Relaxed point defects in HgSi2ZnAs4 (I-4)

Each is one defect in a periodic cell, named by the atoms that it adds and removes. Nearby atoms may have rearranged, and its site needn't be the most stable one. Unless it was free, the lattice is the bulk crystal's, which may come from another functional.

One interstitial H atom (As24HHg6Si12Zn6, charge +1), loosely relaxed in r2SCAN:
49
Lattice="2.8737 -8.6212 -5.4995 2.8737 8.6212 -5.4995 8.6212 -2.8737 5.4995" pbc="T T T"
Zn 5.819 -2.884 -8.237
Si 8.733 -0.034 -8.172
Zn 5.712 2.898 -8.24
As 4.416 -4.444 -6.925
As 7.159 -1.284 -6.923
As 4.409 1.284 -6.936
Si 5.858 -5.688 -5.548
Hg 8.682 -2.866 -5.487
Hg 2.936 -2.848 -5.477
Si 5.783 0.007 -5.505
Hg 2.912 2.869 -5.492
H 4.065 -8.051 -4.854
As 10.244 -1.355 -4.052
As 7.065 1.37 -4.065
As 4.492 4.368 -4.061
As 12.765 -4.442 -4.003
As 7.085 -4.347 -4.043
As 4.5 -1.342 -4.05
As 4.667 -6.982 -3.937
Zn 2.902 0.032 -2.753
Si 5.79 2.871 -2.753
Zn 8.666 -5.731 -2.734
Si 5.774 -2.857 -2.746
Si 11.513 -2.865 -2.741
Zn 8.643 0.009 -2.749
As 9.95 -9.828 -1.512
As 1.528 -1.59 -1.466
As 7.289 -7.293 -1.391
As 10.032 -4.159 -1.421
As 4.252 -4.144 -1.447
As 7.285 -1.582 -1.434
As 4.304 1.576 -1.43
As 10.023 1.574 -1.433
As 7.285 4.16 -1.432
Hg 11.084 5.475 -0.348
Si 8.637 -8.604 0.013
Hg 5.739 -5.709 0.027
Si 2.872 -2.876 -0.003
Si 8.649 -2.874 -0.014
Hg 5.807 -0.014 0.023
Si 8.631 2.842 -0.009
As 9.941 -7.236 1.412
As 7.37 -4.237 1.426
As 4.181 -1.506 1.415
As 9.937 -1.505 1.427
As 7.357 1.503 1.449
Si 8.638 -5.766 2.727
Zn 5.745 -2.891 2.702
Si 8.685 0.014 2.729

One interstitial H atom (As24HHg6Si12Zn6, charge -1), loosely relaxed in r2SCAN:
49
Lattice="2.8737 -8.6212 -5.4995 2.8737 8.6212 -5.4995 8.6212 -2.8737 5.4995" pbc="T T T"
Hg 5.786 -0.004 -10.865
Zn 5.644 -2.939 -8.153
Si 8.617 0.018 -8.228
As 4.229 -4.613 -7.054
As 7.09 -1.292 -6.94
As 4.378 1.305 -6.94
Si 5.679 -5.684 -5.567
Hg 2.953 -2.949 -5.578
Hg 8.607 -2.846 -5.464
Si 5.741 0.008 -5.509
Hg 2.924 2.926 -5.489
Si 11.474 0.014 -5.449
As 6.999 -4.369 -4.075
As 4.463 -1.383 -4.08
As 7.02 1.384 -4.058
As 4.493 -7.067 -4.034
As 12.754 -4.382 -4.03
As 10.18 -1.341 -4.013
As 4.466 4.442 -4.036
Zn 2.867 -5.708 -2.751
Zn 8.587 -5.717 -2.757
Zn 2.897 -0.027 -2.783
Si 5.727 2.892 -2.76
Si 5.756 -2.86 -2.742
Si 11.468 -2.872 -2.726
Zn 8.589 0.016 -2.704
Si 11.492 2.905 -2.719
Zn 8.588 5.794 -2.684
As 4.171 1.644 -1.5
As 7.247 -7.318 -1.399
As 9.979 -4.187 -1.424
As 4.247 -4.138 -1.408
As 7.228 -1.567 -1.393
As 1.504 -1.545 -1.406
As 9.982 1.611 -1.411
As 7.213 4.175 -1.428
As 9.934 -9.977 -1.27
Hg 5.669 0.116 -0.077
Si 8.646 -2.869 -0.002
Si 2.881 -2.833 0.013
Si 8.595 2.901 -0.002
Hg 5.776 -5.702 0.056
As 10 -1.541 1.385
As 4.17 -1.447 1.442
As 7.264 1.571 1.391
As 9.888 -7.205 1.457
As 7.346 -4.184 1.491
H 7.327 -1.173 1.564
Si 8.239 -0.358 2.419

One interstitial H atom (As24HHg6Si12Zn6, atomic moments summing to 0.6 μB), loosely relaxed in r2SCAN:
49
Lattice="2.8737 -8.6212 -5.4995 2.8737 8.6212 -5.4995 8.6212 -2.8737 5.4995" pbc="T T T"
Hg 5.798 -0.029 -10.88
Zn 5.683 -2.923 -8.176
Si 8.599 0.017 -8.224
As 4.281 -4.6 -7.063
As 7.089 -1.293 -6.931
As 4.376 1.299 -6.946
Hg 2.946 -2.962 -5.56
Si 5.697 -5.682 -5.526
Hg 8.611 -2.853 -5.47
Si 5.735 0.009 -5.508
Hg 2.906 2.912 -5.513
Si 11.463 0.008 -5.44
As 6.999 -4.346 -4.06
As 4.456 -1.383 -4.087
As 7.016 1.387 -4.067
As 4.467 -7.064 -4.036
As 12.748 -4.378 -4.037
As 10.167 -1.349 -4.013
As 4.448 4.417 -4.048
Zn 2.897 -0.024 -2.769
Si 5.73 2.884 -2.755
Zn 2.855 -5.702 -2.747
Zn 8.562 -5.701 -2.737
Si 5.742 -2.854 -2.735
Si 11.463 -2.869 -2.729
Zn 8.586 0.031 -2.727
Zn 8.584 5.787 -2.698
As 4.192 1.625 -1.453
As 7.245 -7.33 -1.408
As 9.991 -4.197 -1.424
As 4.246 -4.148 -1.411
As 1.502 -1.554 -1.416
As 7.255 -1.575 -1.418
As 9.98 1.611 -1.428
As 7.211 4.186 -1.443
As 9.923 -9.973 -1.286
Hg 5.777 -5.711 0.046
Si 2.878 -2.856 0.012
Si 8.65 -2.887 -0.007
Hg 5.726 0.042 -0.014
Si 8.599 2.91 -0.025
As 4.142 -1.457 1.446
As 9.983 -1.534 1.382
As 7.271 1.622 1.412
As 9.885 -7.211 1.45
As 7.336 -4.186 1.477
H 7.328 -1.102 1.576
Si 8.268 -0.294 2.459
Si 8.612 -5.715 2.769
